Relaxed point defects in TaNb3C4 (Cmmm)

Each is one defect in a periodic cell, named by the atoms that it adds and removes. Nearby atoms may have rearranged, and its site needn't be the most stable one. Unless it was free, the lattice is the bulk crystal's, which may come from another functional.

Sb in place of one Ta atom (C36Nb27SbTa8), relaxed in r2SCAN:
72
Lattice="0 8.9537 -3.1667 0 0 -9.5 -9.4959 4.4769 0" pbc="T T T"
Nb -4.744 6.717 -11.082
Nb -1.604 6.674 -11.05
C -7.899 8.955 -11.079
C -4.767 8.957 -11.073
C -1.574 8.958 -11.071
Nb -7.888 11.15 -11.063
C -3.158 2.254 -9.498
Sb -9.492 4.479 -9.499
Nb -6.268 4.477 -9.505
Ta -3.161 4.484 -9.502
Nb -0.002 4.512 -9.491
C -9.49 6.72 -9.498
C -6.332 6.728 -9.496
C -3.17 6.708 -9.495
Ta -6.326 8.964 -9.508
Nb -3.181 8.956 -9.476
C -9.489 11.215 -9.504
C -6.321 11.187 -9.494
Ta -0.002 8.953 -9.446
Nb -4.753 2.241 -7.922
Nb -1.61 2.275 -7.893
C -7.911 4.481 -7.903
C -4.723 4.478 -7.906
C -1.595 4.487 -7.917
Nb -4.721 6.712 -7.918
Nb -1.575 6.715 -7.918
Nb -7.886 6.751 -7.885
C -7.893 8.963 -7.919
C -4.778 8.952 -7.914
C -1.583 8.956 -7.915
Nb -7.915 11.192 -7.916
Nb -3.172 8.959 -6.362
C -3.167 2.251 -6.327
Nb -6.317 4.475 -6.302
Ta -3.156 4.478 -6.34
C -9.493 6.704 -6.339
C -6.321 6.727 -6.331
C -3.168 6.707 -6.333
Nb -9.492 8.956 -6.332
Ta -6.333 8.957 -6.324
C -9.492 11.207 -6.326
C -6.322 11.184 -6.337
Nb -1.604 6.683 -4.779
C -4.766 8.957 -4.758
C -1.578 8.954 -4.761
Nb -7.88 11.159 -4.771
Nb -4.744 2.241 -4.748
Nb -1.573 2.242 -4.75
C -7.906 4.479 -4.749
C -4.711 4.482 -4.75
C -1.596 4.472 -4.745
Nb -7.914 6.721 -4.746
Nb -4.768 6.722 -4.747
C -7.894 8.947 -4.748
C -3.168 2.248 -3.17
C 0 2.22 -3.161
Ta -9.487 4.481 -3.218
Nb -6.308 4.479 -3.188
Ta -3.164 4.471 -3.156
C -6.32 6.727 -3.169
C -3.157 6.706 -3.168
Nb -9.486 8.923 -3.173
Ta -6.328 8.95 -3.162
Nb -3.221 8.958 -3.159
C -9.494 11.191 -3.166
C -6.331 11.181 -3.166
Nb -4.737 2.24 -1.575
Nb -1.601 2.285 -1.603
C -7.915 4.477 -1.593
C -4.722 4.478 -1.591
C -1.59 4.48 -1.585
Nb -7.884 6.761 -1.613

Sb in place of one Nb atom (C36Nb26SbTa9), relaxed in r2SCAN:
72
Lattice="0 8.9537 -3.1667 0 0 -9.5 -9.4959 4.4769 0" pbc="T T T"
Nb -1.579 6.706 -11.067
C -7.894 8.948 -11.077
C -4.756 8.951 -11.086
C -1.56 8.955 -11.085
Nb -7.903 11.164 -11.091
Nb -4.744 11.189 -11.075
C 0 2.226 -9.498
C -3.164 2.254 -9.511
Nb -6.294 4.438 -9.524
Ta -3.155 4.476 -9.493
Nb -0.025 4.527 -9.523
C -6.326 6.729 -9.496
C -3.159 6.702 -9.51
Ta -0.022 8.912 -9.471
Ta -6.302 8.999 -9.526
Nb -3.162 8.956 -9.499
C -9.482 11.207 -9.501
C -6.338 11.181 -9.497
Nb -1.644 2.239 -7.908
C -7.931 4.475 -7.916
C -4.729 4.479 -7.916
C -1.595 4.479 -7.915
Sb -7.91 6.717 -7.915
Nb -4.679 6.718 -7.923
Nb -1.58 6.723 -7.922
C -7.889 8.96 -7.914
C -4.764 8.956 -7.913
C -1.567 8.96 -7.912
Nb -7.916 11.225 -7.907
C -3.164 2.256 -6.321
Nb -6.299 4.43 -6.308
Ta -3.169 4.482 -6.337
Nb -0.03 4.519 -6.307
C -9.493 6.706 -6.335
C -6.323 6.732 -6.332
C -3.159 6.703 -6.32
Nb -3.139 8.948 -6.334
Ta -6.301 8.989 -6.304
C -9.488 11.216 -6.334
C -6.327 11.188 -6.336
Nb -4.746 2.252 -4.763
C -7.926 4.486 -4.754
Nb -1.57 6.713 -4.759
C -7.891 8.957 -4.756
Nb -1.594 2.24 -4.729
C -4.718 4.485 -4.744
C -1.604 4.475 -4.745
Nb -7.917 6.716 -4.68
Nb -4.741 6.712 -4.721
C -4.755 8.953 -4.749
C -1.568 8.958 -4.749
Nb -7.91 11.194 -4.749
C -3.174 2.25 -3.164
C -0.024 2.225 -3.165
Ta -9.49 4.475 -3.166
Nb -6.335 4.48 -3.166
Ta -3.161 4.479 -3.165
C -6.3 6.733 -3.166
C -3.149 6.708 -3.167
Ta -0.023 8.923 -3.193
Nb -9.485 8.954 -3.165
Ta -6.33 8.96 -3.165
Nb -3.185 8.962 -3.164
C -9.492 11.201 -3.162
C -6.332 11.172 -3.163
Nb -7.904 6.718 -1.651
Nb -4.754 2.245 -1.572
Nb -1.582 2.246 -1.61
C -7.929 4.478 -1.574
C -4.72 4.483 -1.586
C -1.606 4.473 -1.586
Nb -4.729 6.717 -1.602

Sb in place of one C atom (C35Nb27SbTa9), relaxed in r2SCAN:
72
Lattice="0 8.9537 -3.1667 0 0 -9.5 -9.4959 4.4769 0" pbc="T T T"
Nb -1.58 6.717 -11.065
C -7.884 8.946 -11.082
C -4.766 8.953 -11.082
C -1.575 8.955 -11.087
Nb -7.915 11.188 -11.094
Nb -4.773 11.202 -11.08
C -3.184 2.246 -9.502
Sb 0 2.259 -9.503
Nb -6.329 4.489 -9.508
Ta -3.162 4.457 -9.495
Nb -0.02 4.787 -9.49
C -6.311 6.726 -9.497
C -3.164 6.708 -9.499
Ta -6.346 8.943 -9.502
Nb -3.195 8.968 -9.488
C -6.353 11.182 -9.501
C -9.479 11.329 -9.498
C -7.918 4.477 -7.917
C -4.731 4.481 -7.916
C -1.611 4.488 -7.909
Nb -4.719 6.706 -7.923
Nb -1.565 6.745 -7.917
C -4.785 8.945 -7.917
C -7.889 8.967 -7.91
C -1.57 8.962 -7.912
Nb -7.928 11.22 -7.901
Nb -4.726 11.181 -7.917
Nb -1.8 2.226 -7.713
Nb -7.696 6.706 -7.711
Ta -0.007 0.003 -6.339
C -3.266 2.257 -6.267
Nb -6.316 4.482 -6.323
Ta -3.181 4.479 -6.329
Nb -0.002 4.483 -6.346
C -9.494 6.719 -6.318
C -6.233 6.739 -6.268
C -3.144 6.7 -6.338
C 0 6.728 -6.335
Ta -6.314 8.962 -6.32
Nb -3.179 8.953 -6.349
C -6.353 11.182 -6.331
Ta -9.495 13.423 -6.325
Nb -1.61 2.236 -4.76
C -4.729 4.48 -4.75
C -1.609 4.467 -4.753
Nb -4.77 6.727 -4.751
Nb -1.566 6.685 -4.768
C -7.887 8.945 -4.753
C -1.571 8.931 -4.755
C -4.749 8.967 -4.751
Nb -7.931 11.158 -4.753
C -7.924 4.486 -4.746
Nb -7.886 6.717 -4.742
Nb -4.782 11.206 -4.746
C -0.001 2.205 -3.181
C -3.264 2.256 -3.233
Nb -6.315 4.485 -3.172
Ta -3.18 4.484 -3.176
C -0.015 6.608 -3.167
C -6.229 6.738 -3.235
C -3.142 6.699 -3.164
Nb -9.488 8.952 -3.155
Ta -6.302 8.951 -3.176
Nb -3.153 8.964 -3.166
C -6.333 11.173 -3.166
Ta -9.482 13.14 -3.175
Nb -1.803 2.207 -1.791
Nb -7.688 6.688 -1.783
C -7.924 4.455 -1.589
C -4.726 4.474 -1.584
C -1.616 4.472 -1.585
Nb -4.723 6.706 -1.584
